Relaxed surfaces of Hf5BN4 (I4/m)

Miller indices refer to the conventional cell with roughly a = 7.2 Å, c = 4.5 Å. A slab's termination, or an adsorbate's site, needn't be the most stable one. Unless it was free, the lattice is the bulk crystal's, which may come from another functional.

A (310) slab (5 B, 25 Hf and 20 N atoms), relaxed in PBEsol:
50
Lattice="4.5398 0 0 2.2699 11.4105 0 0 0 24.1561" pbc="T T F"
B 4.54 4.563 7.378
N 2.27 2.24 7.529
N 2.27 6.921 7.533
N 4.539 9.147 7.527
N 2.27 11.366 7.479
Hf 2.27 0.004 7.586
Hf 4.539 2.23 7.637
Hf 2.27 4.551 7.588
Hf 4.54 6.883 7.635
Hf 2.27 9.136 7.687
Hf 2.27 2.292 9.821
N 4.54 2.294 9.778
N 2.27 4.566 9.761
Hf 4.54 4.555 9.786
Hf 2.27 6.833 9.808
N 4.54 6.834 9.766
N 2.27 9.114 9.807
B 4.54 11.405 9.783
Hf 4.54 0.003 9.854
Hf 4.54 9.123 9.857
Hf 4.54 2.287 12.039
N 4.54 4.552 12.044
N 4.539 0.012 12.093
N 2.271 2.27 12.063
Hf 2.269 4.552 12.082
B 2.27 6.846 12.078
Hf 4.54 6.846 12.078
Hf 2.27 9.14 12.074
N 4.54 9.14 12.112
Hf 4.54 11.405 12.117
Hf 2.27 2.28 14.303
N 2.269 4.578 14.349
Hf 4.54 4.569 14.299
Hf 2.27 6.859 14.348
Hf 2.27 11.401 14.335
B 4.54 2.287 14.373
N 4.54 6.858 14.39
N 2.27 9.126 14.395
Hf 4.54 9.137 14.37
N 4.54 11.398 14.378
Hf 2.27 0.052 16.519
Hf 2.27 4.556 16.469
Hf 4.54 6.809 16.521
N 4.54 0.042 16.627
Hf 4.54 2.278 16.57
N 4.54 4.545 16.629
N 2.27 6.772 16.623
Hf 2.27 9.141 16.568
N 2.27 2.327 16.677
B 4.54 9.13 16.778

A (001) slab (5 B, 25 Hf and 20 N atoms), relaxed in PBEsol:
50
Lattice="7.2166 0 0 0 7.2166 0 0 0 24.0795" pbc="T T F"
B 3.608 3.608 7.348
N 5.061 0.718 7.495
N 0.718 2.155 7.495
N 6.498 5.061 7.495
N 2.155 6.498 7.495
Hf 0 0 7.556
Hf 2.881 1.415 7.61
Hf 5.801 2.881 7.61
Hf 1.415 4.335 7.61
Hf 4.335 5.801 7.61
B 0 0 9.742
N 2.879 1.433 9.745
N 5.784 2.879 9.745
N 1.433 4.338 9.745
N 4.338 5.784 9.745
Hf 5.042 0.733 9.809
Hf 0.733 2.175 9.809
Hf 3.608 3.608 9.759
Hf 6.483 5.042 9.809
Hf 2.175 6.483 9.809
Hf 0 0 12.04
N 5.052 0.725 12.04
Hf 2.885 1.435 12.04
N 0.725 2.165 12.04
Hf 5.782 2.885 12.04
B 3.608 3.608 12.04
Hf 1.435 4.331 12.04
N 6.491 5.052 12.04
Hf 4.331 5.782 12.04
N 2.165 6.491 12.04
B 0 0 14.338
Hf 5.042 0.733 14.271
N 2.879 1.433 14.335
Hf 0.733 2.175 14.271
N 5.784 2.879 14.335
Hf 3.608 3.608 14.321
N 1.433 4.338 14.335
Hf 6.483 5.042 14.271
N 4.338 5.784 14.335
Hf 2.175 6.483 14.271
Hf 0 0 16.524
Hf 2.881 1.415 16.469
Hf 5.801 2.881 16.469
Hf 1.415 4.335 16.469
Hf 4.335 5.801 16.469
N 5.061 0.718 16.584
N 0.718 2.155 16.584
N 6.498 5.061 16.584
N 2.155 6.498 16.584
B 3.608 3.608 16.731

A (110) slab (3 B, 15 Hf and 12 N atoms), relaxed in PBEsol:
30
Lattice="4.5398 0 0 2.2699 5.1029 0 0 0 29.3214" pbc="T T F"
Hf 2.27 1.199 7.633
N 4.54 1.187 7.553
N 2.27 3.009 8.578
Hf 4.54 2.973 8.674
B 2.27 0.019 9.485
Hf 2.27 5.038 9.487
Hf 2.27 2.029 10.634
N 4.54 2.066 10.595
N 2.27 4.097 11.609
Hf 4.54 4.113 11.6
N 2.27 1.008 12.635
Hf 4.54 1.047 12.604
N 4.54 3.043 13.644
Hf 2.27 3.057 13.611
B 0 0 14.661
Hf 2.27 0 14.661
Hf 4.54 2.045 15.71
N 2.27 2.06 15.678
Hf 2.27 4.056 16.717
N 4.54 4.094 16.687
Hf 2.27 0.99 17.722
N 4.54 1.006 17.712
N 2.27 3.037 18.726
Hf 4.54 3.074 18.687
Hf 4.54 0.065 19.834
B 4.54 5.083 19.836
Hf 2.27 2.13 20.647
N 4.54 2.094 20.743
Hf 4.54 3.904 21.688
N 2.27 3.916 21.768

A (100) slab (3 B, 15 Hf and 12 N atoms), relaxed in PBEsol with the first 10 atoms held:
30
Lattice="4.5398 0 0 0 7.2166 0 0 0 25.1268" pbc="T T F"
Hf 0 5.783 11.129
N 2.27 5.783 11.108
B 0 3.608 11.843
Hf 2.27 3.608 11.843
Hf 0 1.433 12.557
N 2.27 1.433 12.578
N 0 6.482 13.277
Hf 2.27 6.503 13.277
Hf 0 4.322 14.018
N 2.27 4.343 14.018
N 0 2.078 7.602
Hf 2.27 2.121 7.635
B 2.27 0.002 8.173
Hf 0 0.021 8.37
N 0 5.104 8.999
Hf 2.27 5.103 9.07
N 2.27 2.87 9.627
Hf 0 2.989 9.57
N 0 0.728 10.399
Hf 2.27 0.75 10.444
Hf 2.27 2.127 14.661
N 0 2.164 14.707
B 2.27 7.209 15.546
Hf 0 7.119 15.558
Hf 2.27 4.94 16.064
N 0 4.996 16.18
Hf 0 2.867 16.7
N 2.27 2.887 16.872
Hf 2.27 0.95 17.538
N 0 0.94 17.608
